Relaxed structures from a DFT study of these cases:
- MoO2Br2 adsorbed on a full inhibitor layer of butanethiol (bound by BuSH → C4H9S* + ½ H2; 5.6 per nm²) on bare TiN(100)
- the reaction MoO2Br2 → MoO2Br* + Br* at a full inhibitor layer of butanethiol (bound by BuSH → C4H9S* + ½ H2; 5.6 per nm²) on bare TiN(100)
- the reaction [C4H9S]* + MoO2Br2 → Br* + [C4H9S]MoO2Br at a full inhibitor layer of butanethiol (bound by BuSH → C4H9S* + ½ H2; 5.6 per nm²) on bare TiN(100)
- MoO2Br2 adsorbed on a full inhibitor layer of butanethiol (bound by BuSH → C4H9S* + ½ H2; 5.6 per nm²), less one molecule per cell, on bare TiN(100)
- the reaction [C4H9S]* + MoO2Br2 → Br* + [C4H9S]MoO2Br* at a full inhibitor layer of butanethiol (bound by BuSH → C4H9S* + ½ H2; 5.6 per nm²), less one molecule per cell, on bare TiN(100)
- the reaction MoO2Br2 → MoO2Br* + Br* at a full inhibitor layer of butanethiol (bound by BuSH → C4H9S* + ½ H2; 5.6 per nm²), less one molecule per cell, on bare TiN(100)

They can include metastable forms and reference structures, such as a clean host or a free molecule. Learned potentials proposed many of the starting structures, and made any amorphous part.

A slab (BrC32H72N80S8Ti80), relaxed in r2SCAN+rVV10 with the first 80 atoms held:
273
Lattice="13.3585 0 0 0 13.3585 0 0 0 30" pbc="T T F"
N 0 0 6
N 6.679 0 6
Ti 4.676 0.668 6
Ti 11.355 0.668 6
N 2.672 1.336 6
N 9.351 1.336 6
Ti 0.668 2.004 6
Ti 7.347 2.004 6
N 5.343 2.672 6
N 12.023 2.672 6
Ti 3.34 3.34 6
Ti 10.019 3.34 6
N 1.336 4.008 6
N 8.015 4.008 6
Ti 6.011 4.676 6
Ti 12.691 4.676 6
N 4.008 5.343 6
N 10.687 5.343 6
Ti 2.004 6.011 6
Ti 8.683 6.011 6
N 0 6.679 6
N 6.679 6.679 6
Ti 4.676 7.347 6
Ti 11.355 7.347 6
N 2.672 8.015 6
N 9.351 8.015 6
Ti 0.668 8.683 6
Ti 7.347 8.683 6
N 5.343 9.351 6
N 12.023 9.351 6
Ti 3.34 10.019 6
Ti 10.019 10.019 6
N 1.336 10.687 6
N 8.015 10.687 6
Ti 6.011 11.355 6
Ti 12.691 11.355 6
N 4.008 12.023 6
N 10.687 12.023 6
Ti 2.004 12.691 6
Ti 8.683 12.691 6
Ti 0 0 8.112
Ti 6.679 0 8.112
N 4.676 0.668 8.112
N 11.355 0.668 8.112
Ti 2.672 1.336 8.112
Ti 9.351 1.336 8.112
N 0.668 2.004 8.112
N 7.347 2.004 8.112
Ti 5.343 2.672 8.112
Ti 12.023 2.672 8.112
N 3.34 3.34 8.112
N 10.019 3.34 8.112
Ti 1.336 4.008 8.112
Ti 8.015 4.008 8.112
N 6.011 4.676 8.112
N 12.691 4.676 8.112
Ti 4.008 5.343 8.112
Ti 10.687 5.343 8.112
N 2.004 6.011 8.112
N 8.683 6.011 8.112
Ti 0 6.679 8.112
Ti 6.679 6.679 8.112
N 4.676 7.347 8.112
N 11.355 7.347 8.112
Ti 2.672 8.015 8.112
Ti 9.351 8.015 8.112
N 0.668 8.683 8.112
N 7.347 8.683 8.112
Ti 5.343 9.351 8.112
Ti 12.023 9.351 8.112
N 3.34 10.019 8.112
N 10.019 10.019 8.112
Ti 1.336 10.687 8.112
Ti 8.015 10.687 8.112
N 6.011 11.355 8.112
N 12.691 11.355 8.112
Ti 4.008 12.023 8.112
Ti 10.687 12.023 8.112
N 2.004 12.691 8.112
N 8.683 12.691 8.112
Ti 4.69 0.654 10.213
Ti 11.375 0.679 10.231
N 2.671 1.337 10.237
Ti 0.64 1.994 10.218
Ti 7.359 2.022 10.243
Ti 10.028 3.315 10.242
Ti 3.356 3.354 10.244
N 1.337 4.004 10.244
Ti 5.999 4.663 10.236
Ti 12.69 4.677 10.221
N 10.681 5.343 10.241
Ti 1.988 6.02 10.223
Ti 8.671 6.02 10.214
Ti 4.687 7.336 10.235
Ti 11.343 7.366 10.218
Ti 0.675 8.693 10.228
Ti 7.329 8.678 10.232
Ti 3.33 10 10.231
Ti 10.027 10.03 10.22
Ti 6.025 11.357 10.221
Ti 12.676 11.352 10.237
Ti 2.014 12.669 10.208
Ti 8.675 12.697 10.244
N 6.683 0.011 10.268
N 9.36 1.329 10.282
N 5.346 2.664 10.27
N 12.024 2.679 10.266
N 8.018 4.013 10.278
N 3.997 5.346 10.271
N 6.676 6.668 10.272
N 13.347 6.688 10.262
N 2.674 8.003 10.271
N 9.339 8.029 10.26
N 12.027 9.349 10.266
N 5.335 9.353 10.267
N 1.329 10.687 10.265
N 8.019 10.682 10.268
N 4.015 12.004 10.258
N 10.683 12.037 10.27
N 0.01 13.346 10.272
N 4.615 0.618 12.239
Ti 2.68 1.336 12.217
Ti 1.319 4.006 12.246
Ti 10.687 5.343 12.228
N 8.731 6.053 12.242
N 2.072 12.705 12.237
N 11.438 0.696 12.255
N 0.697 1.985 12.328
N 7.418 2.036 12.304
N 5.941 4.639 12.297
N 12.689 4.71 12.316
N 1.92 5.987 12.276
N 11.28 7.33 12.256
N 4.727 7.372 12.272
N 7.278 8.649 12.293
N 0.721 8.708 12.279
N 3.272 9.981 12.287
N 10.075 10.055 12.25
N 12.624 11.324 12.294
N 6.068 11.384 12.256
N 8.61 12.662 12.288
Ti 6.664 0.039 12.369
Ti 9.386 1.327 12.393
Ti 5.339 2.663 12.383
Ti 12.056 2.685 12.443
N 3.331 3.333 12.428
N 10.021 3.345 12.383
Ti 8.023 4.022 12.395
Ti 3.991 5.341 12.389
Ti 6.698 6.646 12.378
Ti 13.336 6.705 12.367
Ti 2.678 7.976 12.366
Ti 9.329 8.056 12.368
Ti 12.038 9.321 12.377
Ti 5.335 9.363 12.378
Ti 1.331 10.71 12.377
Ti 8.019 10.677 12.372
Ti 4.031 11.979 12.356
Ti 10.68 12.04 12.386
Ti 0.03 13.336 12.377
S 10.242 0.065 14.492
S 6.019 1.457 14.522
S 7.669 5.396 14.526
S 3.615 6.643 14.526
S 12.827 8.03 14.532
S 8.937 9.477 14.504
S 4.927 10.752 14.514
S 0.935 12.107 14.502
H 3.912 0.299 14.708
H 10.749 6.829 14.769
Br 12.362 2.93 14.94
H 8.023 12.627 15.018
H 2.749 9.9 15.131
H 12.101 11.312 15.126
H 5.534 4.534 15.238
H 1.491 5.675 15.192
H 6.796 8.597 15.195
H 3.349 2.652 15.318
C 4.548 0.863 15.404
C 11.438 7.32 15.471
C 8.933 12.836 15.595
C 6.494 4.707 15.736
C 2.449 5.864 15.692
C 7.75 8.788 15.7
C 3.696 10.056 15.66
C 13.048 11.457 15.658
H 10.886 8.159 15.904
H 6.884 3.733 16.041
H 2.877 4.897 15.971
H 8.152 7.822 16.015
H 4.064 9.071 15.957
H 0.035 10.47 15.979
H 9.264 11.886 16.019
H 4.894 0.136 16.144
C 3.745 1.965 16.079
H 12.523 5.575 16.1
H 1.948 0.8 16.239
H 8.316 1.436 16.204
H 12.505 0.005 16.49
H 10.107 5.145 16.484
C 11.886 6.347 16.544
H 7.138 10.664 16.545
H 5.913 6.584 16.597
H 1.621 7.595 16.648
H 3.019 11.886 16.551
C 8.651 0.507 16.678
H 4.404 2.56 16.721
C 12.866 12.391 16.844
C 2.601 1.379 16.901
H 1.345 3.144 16.932
C 6.327 5.628 16.934
C 2.26 6.748 16.92
C 7.559 9.715 16.891
C 3.499 10.957 16.87
H 6.759 12.937 17.086
H 9.577 0.744 17.213
C 10.703 5.675 17.235
H 3.23 7.171 17.204
H 12.493 6.883 17.281
H 8.537 9.943 17.334
H 4.479 11.229 17.28
H 0.481 12.568 17.316
H 7.311 5.839 17.367
H 10.93 11.641 17.407
H 5.671 8.897 17.515
H 3.019 0.668 17.623
C 1.785 2.431 17.633
H 4.441 4.809 17.557
H 1.686 10.019 17.559
C 7.587 0.019 17.655
H 10.048 6.444 17.664
H 0.786 5.455 17.825
H 6.588 1.91 17.928
H 11.769 3.912 17.891
C 11.903 11.821 17.879
C 5.419 5.024 18.001
C 6.652 9.109 17.956
C 2.668 10.293 17.962
C 1.68 6.009 18.122
H 0.963 1.977 18.191
H 12.266 10.841 18.212
H 2.406 2.986 18.341
H 5.828 4.058 18.32
C 11.15 4.705 18.319
H 7.058 8.141 18.267
H 3.146 9.351 18.254
H 7.997 12.566 18.266
C 7.056 1.135 18.541
H 2.4 5.258 18.459
H 11.379 0.37 18.765
H 10.296 4.234 18.81
H 4.817 6.892 18.929
H 6.073 10.979 18.897
H 2.003 12.118 18.932
H 0.631 7.713 18.966
H 7.861 1.605 19.112
H 11.739 5.214 19.087
C 11.737 12.745 19.078
C 5.244 5.927 19.214
C 6.486 10.006 19.175
C 2.497 11.178 19.189
H 6.309 0.771 19.251
C 1.353 6.951 19.273
H 2.249 7.472 19.62
H 3.467 11.426 19.628
H 12.691 12.891 19.591
H 6.203 6.123 19.699
H 7.448 10.187 19.662
H 11.026 12.343 19.803
H 5.818 9.557 19.913
H 4.581 5.476 19.956
H 1.898 10.686 19.958
H 0.931 6.412 20.123

A molecule (BrC4H9MoO2S), relaxed in r2SCAN+rVV10:
18
BrC4H9MoO2S
C -1.163 1.688 -0.054
C -1.72 0.377 0.488
C -0.78 -0.34 1.451
C 0.59 -0.674 0.877
S 0.442 -1.859 -0.531
H -0.875 2.36 0.759
H -0.286 1.53 -0.685
H -1.907 2.203 -0.662
H -1.963 -0.291 -0.344
H -2.661 0.565 1.012
H -0.601 0.293 2.328
H -1.248 -1.258 1.817
H 1.223 -1.166 1.615
H 1.105 0.223 0.53
Mo 2.029 -1.023 -1.954
O 1.709 -1.677 -3.471
O 1.864 0.658 -1.987
Br 4.243 -1.607 -1.19
